Relaxed structures: P-3m1 Ag2F(01-11) on P4/nmm ZrSiS(001)

6 cells of Ag2F(01-11) on 9 of ZrSiS(001), with [1-101] along [120]; the film is strained by +3.5% and −2.2% in the plane and −0.2% along its normal. The learned potential PET-MAD placed the film on the substrate, for up to three pairs of terminations. DFT then relaxed up to 6 Å on each side of the interface, with the rest of the substrate held and the rest of the film rigid, and the same atoms of each slab alone.

The interface (60 Ag, 30 F, 36 S, 36 Si and 36 Zr atoms), relaxed in r2SCAN+rVV10:
198
Lattice="3.5438 7.0876 0 -14.1752 3.5438 0 0 0 40.32" pbc="T T F"
S -12.403 3.546 7.022
S -8.859 3.546 7.022
S -5.315 3.546 7.022
S -1.771 3.546 7.022
S 1.773 3.546 7.022
S -8.859 7.09 7.022
S -5.315 7.09 7.022
S -1.771 7.09 7.022
S 1.773 7.09 7.022
Zr -7.086 1.774 7.978
Zr -3.542 1.774 7.978
Zr 0.002 1.774 7.978
Zr -10.63 5.317 7.978
Zr -7.086 5.317 7.978
Zr -3.542 5.317 7.978
Zr 0.002 5.317 7.978
Zr -10.63 8.861 7.978
Zr -7.086 8.861 7.978
Si -0.002 0.001 10.139
Si -5.316 1.772 10.139
Si -1.772 1.772 10.139
Si -10.633 3.545 10.139
Si -7.09 3.545 10.139
Si -3.546 3.545 10.139
Si -0.002 3.545 10.139
Si -12.403 5.316 10.139
Si -8.86 5.316 10.139
Si -5.316 5.316 10.139
Si -1.772 5.316 10.139
Si 1.772 5.316 10.139
Si -10.633 7.088 10.139
Si -7.09 7.088 10.139
Si -3.546 7.088 10.139
Si -0.002 7.088 10.139
Si -8.86 8.859 10.139
Si -5.316 8.859 10.139
Zr -12.403 3.544 12.3
Zr -8.86 3.544 12.3
Zr -5.316 3.544 12.3
Zr -1.772 3.544 12.3
Zr 1.772 3.544 12.3
Zr -8.86 7.088 12.3
Zr -5.316 7.088 12.3
Zr -1.772 7.088 12.3
Zr 1.772 7.088 12.3
S -7.088 1.772 13.184
S -3.544 1.772 13.184
S 0 1.772 13.184
S -10.631 5.316 13.184
S -7.088 5.316 13.184
S -3.544 5.316 13.184
S 0 5.316 13.184
S -10.631 8.86 13.184
S -7.088 8.86 13.184
S -12.403 3.544 15.167
S -8.86 3.544 15.167
S -5.316 3.544 15.167
S -1.772 3.544 15.167
S 1.772 3.544 15.167
S -8.86 7.088 15.167
S -5.316 7.088 15.167
S -1.772 7.088 15.167
S 1.772 7.088 15.167
Zr -7.088 1.772 16.051
Zr -3.544 1.772 16.051
Zr 0 1.772 16.051
Zr -10.631 5.316 16.051
Zr -7.088 5.316 16.051
Zr -3.544 5.316 16.051
Zr 0 5.316 16.051
Zr -10.631 8.86 16.051
Zr -7.088 8.86 16.051
Si -5.313 1.787 18.23
Si -1.771 1.763 18.244
Si 0.002 3.545 18.207
Si -7.095 3.551 18.244
Si -3.54 3.552 18.219
Si -12.406 5.301 18.246
Si -8.861 5.306 18.242
Si -5.313 5.325 18.22
Si -1.767 5.33 18.216
Si 1.773 5.33 18.236
Si -10.632 7.087 18.211
Si -7.087 7.092 18.216
Si -3.54 7.103 18.222
Si 0.012 7.097 18.243
Si -8.863 8.874 18.246
Si -5.316 8.882 18.245
Si -0.002 0.003 18.267
Si -10.638 3.547 18.265
Zr -5.306 3.59 20.374
Zr -1.787 3.571 20.354
Zr 1.755 3.561 20.37
Zr -8.851 7.077 20.379
Zr -5.29 7.091 20.377
Zr -1.761 7.095 20.375
Zr -12.415 3.536 20.528
Zr -8.872 3.564 20.5
Zr 1.762 7.074 20.502
S -0.038 1.861 21.319
S -0.04 5.258 21.311
S -10.667 5.426 21.319
S -3.499 5.378 21.331
S -10.641 8.758 21.309
S -7.096 8.758 21.291
S -7.011 1.787 21.358
S -3.579 1.865 21.388
S -7.011 5.387 21.354
F -9.049 3.601 22.573
F 1.762 6.981 22.625
F -12.426 3.489 22.651
Ag 0.654 4.071 23.656
Ag -10.633 8.026 23.736
Ag -5.689 2.356 23.762
Ag -2.549 3.091 23.775
Ag -11.724 5.502 23.772
Ag -8.826 5.784 23.791
Ag -5.934 6.222 23.837
Ag -3.115 6.761 23.823
Ag -7.791 8.394 23.75
Ag -4.958 8.836 23.815
Ag -0.386 1.448 23.856
F -4.405 4.44 23.858
F -1.337 5.329 23.925
Ag -0.184 7.552 23.887
F -7.115 4.161 24.1
F -11.813 4.128 25.748
F 3.02 7.03 25.679
Ag -10.057 2.542 26.069
Ag -7.143 3.107 26.134
Ag -4.197 3.624 26.087
Ag -1.183 4.265 26.056
F -8.991 4.722 26.077
Ag 1.843 4.948 26.056
Ag -10.486 6.494 26.129
F 0.146 6.543 26.1
Ag -7.592 6.998 26.146
Ag -9.384 9.087 26.074
Ag -2.207 1.643 26.158
Ag 0.781 2.375 26.163
F -5.879 5.378 26.24
F -2.934 5.882 26.187
Ag -4.669 7.533 26.185
Ag -1.74 8.093 26.176
F -2.217 0.749 28.444
Ag -11.722 3.239 28.381
Ag -8.769 3.829 28.381
Ag -5.816 4.42 28.381
F -13.439 4.883 28.444
Ag -2.862 5.011 28.381
F -10.486 5.474 28.444
Ag 0.091 5.601 28.381
F -7.533 6.065 28.444
Ag 3.044 6.192 28.381
F -4.58 6.655 28.444
F -1.626 7.246 28.444
Ag -6.888 1.804 28.512
Ag -3.935 2.395 28.512
Ag -0.982 2.986 28.512
Ag -12.204 7.12 28.512
Ag -9.251 7.711 28.512
Ag -6.298 8.301 28.512
Ag -13.407 3.987 30.719
Ag -10.454 4.577 30.719
Ag -7.501 5.168 30.719
Ag -4.548 5.759 30.719
Ag -1.594 6.349 30.719
Ag 1.359 6.94 30.719
F -3.851 1.543 30.766
F -0.898 2.134 30.766
F -12.12 6.269 30.766
F -9.167 6.859 30.766
F -6.214 7.45 30.766
F -3.261 8.04 30.766
Ag -8.579 2.517 30.852
Ag -5.626 3.107 30.852
Ag -2.673 3.698 30.852
Ag 0.28 4.289 30.852
Ag -10.942 8.423 30.852
Ag -7.989 9.014 30.852
Ag -0.902 1.109 33.058
Ag -10.237 3.167 33.145
Ag -7.284 3.758 33.145
Ag -4.331 4.348 33.145
Ag -1.378 4.939 33.145
Ag -12.124 5.243 33.058
Ag 1.576 5.53 33.145
Ag -9.171 5.834 33.058
Ag -6.217 6.425 33.058
Ag -3.264 7.015 33.058
Ag -0.311 7.606 33.058
Ag -9.646 9.664 33.145
F -5.55 2.14 33.302
F -2.596 2.731 33.302
F 0.357 3.322 33.302
F -10.865 7.456 33.302
F -7.912 8.047 33.302
F -4.959 8.637 33.302

The strained slab of P-3m1 Ag2F(01-11) alone (60 Ag and 30 F atoms), relaxed in r2SCAN+rVV10:
90
Lattice="3.5438 7.0876 0 -14.1752 3.5438 0 0 0 23.04" pbc="T T F"
F -10.087 3.566 6.721
F -7.134 4.157 6.721
F -4.181 4.746 6.721
F -1.228 5.339 6.72
F 1.726 5.929 6.722
F -9.496 10.063 6.72
Ag -5.411 2.519 6.836
Ag -2.457 3.11 6.835
Ag 0.496 3.7 6.836
Ag -10.726 7.835 6.836
Ag -7.773 8.425 6.836
Ag -4.82 9.015 6.835
Ag -0.585 1.037 6.94
Ag -11.807 5.171 6.941
Ag -8.855 5.762 6.94
Ag -5.901 6.352 6.94
Ag -2.948 6.943 6.94
Ag 0.005 7.534 6.941
Ag -10.025 2.591 9.123
Ag -7.072 3.182 9.123
Ag -4.118 3.773 9.123
Ag -1.165 4.364 9.123
Ag 1.788 4.954 9.123
Ag -9.434 9.088 9.123
F -11.773 4.188 9.223
F -8.82 4.778 9.223
F -5.867 5.369 9.223
F -2.913 5.96 9.223
F 0.04 6.551 9.223
F 2.993 7.142 9.223
Ag -2.26 1.725 9.25
Ag 0.693 2.316 9.25
Ag -10.53 6.45 9.251
Ag -7.577 7.04 9.25
Ag -4.624 7.631 9.25
Ag -1.671 8.222 9.251
F -2.215 0.802 11.526
Ag -11.72 3.293 11.462
Ag -8.767 3.883 11.462
Ag -5.813 4.474 11.462
F -13.437 4.937 11.526
Ag -2.86 5.064 11.462
F -10.484 5.528 11.526
Ag 0.093 5.655 11.462
F -7.53 6.118 11.526
Ag 3.046 6.246 11.462
F -4.577 6.709 11.526
F -1.624 7.3 11.526
Ag -6.886 1.858 11.594
Ag -3.933 2.449 11.594
Ag -0.98 3.039 11.594
Ag -12.202 7.174 11.594
Ag -9.249 7.765 11.594
Ag -6.296 8.355 11.594
F -3.849 1.597 13.847
F -0.896 2.188 13.847
Ag -13.405 4.04 13.8
Ag -10.452 4.631 13.8
Ag -7.498 5.222 13.8
Ag -4.545 5.812 13.8
F -12.118 6.322 13.847
Ag -1.592 6.403 13.8
F -9.165 6.913 13.847
Ag 1.361 6.994 13.8
F -6.212 7.504 13.847
F -3.258 8.094 13.847
Ag -8.577 2.57 13.933
Ag -5.624 3.161 13.933
Ag -2.67 3.752 13.933
Ag 0.283 4.342 13.933
Ag -10.939 8.477 13.933
Ag -7.986 9.067 13.933
Ag -0.899 1.163 16.139
Ag -12.121 5.297 16.139
Ag -9.168 5.888 16.139
Ag -6.215 6.478 16.139
Ag -3.262 7.069 16.139
Ag -0.309 7.66 16.139
Ag -10.235 3.221 16.226
Ag -7.282 3.812 16.226
Ag -4.328 4.402 16.226
Ag -1.375 4.993 16.226
Ag 1.578 5.583 16.226
Ag -9.644 9.718 16.226
F -5.547 2.194 16.383
F -2.594 2.785 16.383
F 0.359 3.375 16.383
F -10.863 7.51 16.383
F -7.91 8.101 16.383
F -4.957 8.691 16.383
